Relaxed surfaces of CuNi2Mn3 (P-3m1)

Miller indices refer to the conventional cell with roughly a = 4.1 Å, c = 5.1 Å. A slab's termination, or an adsorbate's site, needn't be the most stable one. Unless it was free, the lattice is the bulk crystal's, which may come from another functional.

A (10-12) slab (5 Cu, 15 Mn and 10 Ni atoms, net moment 66.5 μB), relaxed in r2SCAN:
30
Lattice="4.1425 0 0 0 8.7909 0 0 0 22.595" pbc="T T F"
Mn 2.071 1.455 7.083
Mn 2.071 4.443 7.121
Mn 2.071 7.304 7.073
Cu 0 2.94 7.253
Ni 0 5.882 7.311
Ni 0 8.784 7.302
Mn 0 1.474 9.243
Ni 2.071 2.941 9.206
Mn 0 4.409 9.229
Ni 2.071 5.873 9.212
Mn 0 7.326 9.239
Cu 2.071 8.789 9.214
Ni 0 0.016 11.314
Mn 2.071 1.474 11.297
Ni 0 2.932 11.281
Mn 2.071 4.392 11.275
Cu 0 5.87 11.297
Mn 2.071 7.347 11.32
Ni 2.071 0.007 13.389
Mn 0 1.474 13.352
Cu 2.071 2.95 13.381
Mn 0 4.413 13.356
Ni 2.071 5.866 13.383
Mn 0 7.33 13.366
Cu 0 0.008 15.342
Ni 0 2.955 15.293
Ni 0 5.857 15.284
Mn 2.071 1.493 15.512
Mn 2.071 4.435 15.522
Mn 2.071 7.296 15.474

A (11-20) slab (5 Cu, 15 Mn and 10 Ni atoms, net moment 66.8 μB), relaxed in r2SCAN:
30
Lattice="5.0793 0 0 0 7.1751 0 0 0 22.565" pbc="T T F"
Mn 2.54 0 7.123
Mn 0.866 2.412 7.055
Mn 4.214 4.763 7.055
Cu 0 0 7.25
Ni 3.389 2.386 7.284
Ni 1.691 4.789 7.284
Ni 1.681 1.198 9.195
Mn 4.205 1.199 9.222
Cu 0 3.588 9.195
Mn 2.54 3.588 9.223
Mn 0.874 5.976 9.222
Ni 3.398 5.977 9.195
Cu 0 0 11.283
Mn 2.54 0 11.283
Mn 0.853 2.397 11.283
Ni 3.369 2.392 11.283
Ni 1.711 4.783 11.283
Mn 4.226 4.778 11.283
Mn 4.205 1.199 13.343
Mn 2.54 3.588 13.342
Mn 0.874 5.976 13.343
Ni 1.681 1.198 13.37
Cu 0 3.588 13.37
Ni 3.398 5.977 13.37
Cu 0 0 15.315
Ni 3.389 2.386 15.281
Ni 1.691 4.789 15.281
Mn 2.54 0 15.442
Mn 0.866 2.412 15.51
Mn 4.214 4.763 15.51

A (0001) slab (6 Cu, 18 Mn and 12 Ni atoms, net moment 78.7 μB), relaxed in r2SCAN:
36
Lattice="4.1425 0 0 0 7.1751 0 0 0 29.5179" pbc="T T F"
Cu 0 7.143 7.401
Mn 2.071 1.321 8.026
Mn 0 4.662 7.997
Ni 2.071 6.019 8.824
Ni 0 2.354 8.971
Mn 2.071 3.609 9.582
Mn 0 7.162 9.733
Ni 2.071 1.22 10.543
Ni 0 4.761 10.515
Mn 2.071 5.985 11.336
Mn 0 2.388 11.394
Cu 2.071 3.598 12.17
Cu 0 7.169 12.246
Mn 2.071 1.204 13.088
Mn 0 4.777 13.079
Ni 0 2.388 13.932
Ni 2.071 5.984 13.914
Mn 2.071 3.592 14.737
Mn 0 7.171 14.781
Ni 2.071 1.2 15.585
Ni 0 4.779 15.604
Mn 0 2.384 16.43
Mn 2.071 5.986 16.439
Cu 2.071 3.594 17.272
Cu 0 7.164 17.348
Mn 2.071 1.199 18.124
Mn 0 4.778 18.182
Ni 0 2.367 18.975
Ni 2.071 6.001 19.003
Mn 2.071 3.6 19.785
Mn 0 7.153 19.936
Ni 2.071 1.233 20.547
Ni 0 4.744 20.694
Mn 0 2.267 21.492
Mn 2.071 6.1 21.521
Cu 2.071 3.619 22.117

A (10-13) slab (14 Cu, 42 Mn and 28 Ni atoms, net moment 186.5 μB), relaxed in r2SCAN:
84
Lattice="8.285 0 0 2.0713 11.901 0 0 0 24.998" pbc="T T F"
Cu 8.291 0.215 7.348
Mn 6.078 1.449 7.464
Mn 2.212 1.454 7.453
Ni 8.287 2.814 7.812
Mn 2.05 4.312 7.834
Mn 6.238 4.31 7.841
Ni 4.144 2.979 7.906
Ni 4.144 5.716 8.314
Ni 8.286 5.73 8.313
Mn 2.076 7.201 8.334
Mn 6.211 7.197 8.331
Cu 4.152 8.628 8.737
Cu 8.276 8.632 8.754
Mn 6.214 10.192 8.826
Mn 2.071 10.113 8.914
Ni 4.114 11.554 9.215
Ni 8.313 11.553 9.228
Mn 4.142 1.039 9.389
Mn 8.284 1.097 9.517
Ni 2.086 2.545 9.706
Ni 6.199 2.543 9.717
Mn 8.285 3.946 9.967
Mn 4.143 3.982 10.023
Cu 2.065 5.409 10.192
Cu 6.222 5.405 10.2
Mn 8.284 6.85 10.466
Mn 4.145 6.856 10.47
Ni 2.069 8.291 10.684
Ni 6.217 8.307 10.657
Mn 4.147 9.741 10.932
Mn 8.281 9.75 10.955
Ni 2.074 11.158 11.224
Ni 6.211 11.174 11.187
Mn 2.069 0.724 11.46
Mn 6.215 0.723 11.476
Cu 4.139 2.15 11.738
Cu 8.287 2.189 11.796
Mn 2.076 3.633 12.026
Mn 6.208 3.627 12.042
Ni 4.143 5.072 12.288
Ni 8.284 5.057 12.271
Mn 2.071 6.496 12.499
Mn 6.214 6.496 12.499
Ni 4.143 7.935 12.727
Ni 8.285 7.92 12.71
Mn 2.067 9.359 12.972
Mn 6.219 9.366 12.956
Cu 4.14 10.803 13.202
Cu 8.288 10.842 13.26
Mn 4.141 0.368 13.522
Mn 8.287 0.367 13.538
Ni 2.069 1.834 13.774
Ni 6.216 1.818 13.811
Mn 4.146 3.242 14.043
Mn 8.28 3.251 14.066
Ni 2.073 4.701 14.314
Ni 6.211 4.685 14.341
Mn 4.143 6.143 14.532
Mn 8.283 6.136 14.528
Cu 2.078 7.584 14.806
Cu 6.206 7.588 14.798
Mn 4.142 9.047 15.031
Mn 8.284 9.01 14.975
Ni 2.057 10.447 15.292
Ni 6.229 10.449 15.281
Mn 4.144 11.895 15.481
Mn 6.214 0.052 15.609
Ni 4.114 1.44 15.77
Ni 8.314 1.438 15.783
Mn 2.071 2.879 16.084
Mn 6.214 2.801 16.172
Cu 4.152 4.36 16.244
Cu 8.275 4.364 16.261
Mn 2.067 5.791 16.664
Mn 6.217 5.796 16.667
Ni 4.141 7.263 16.686
Ni 8.284 7.276 16.684
Ni 8.283 10.013 17.092
Mn 2.093 8.68 17.164
Mn 6.189 8.682 17.157
Ni 4.14 10.178 17.186
Mn 6.349 11.543 17.534
Mn 10.215 11.538 17.545
Cu 2.066 0.876 17.65
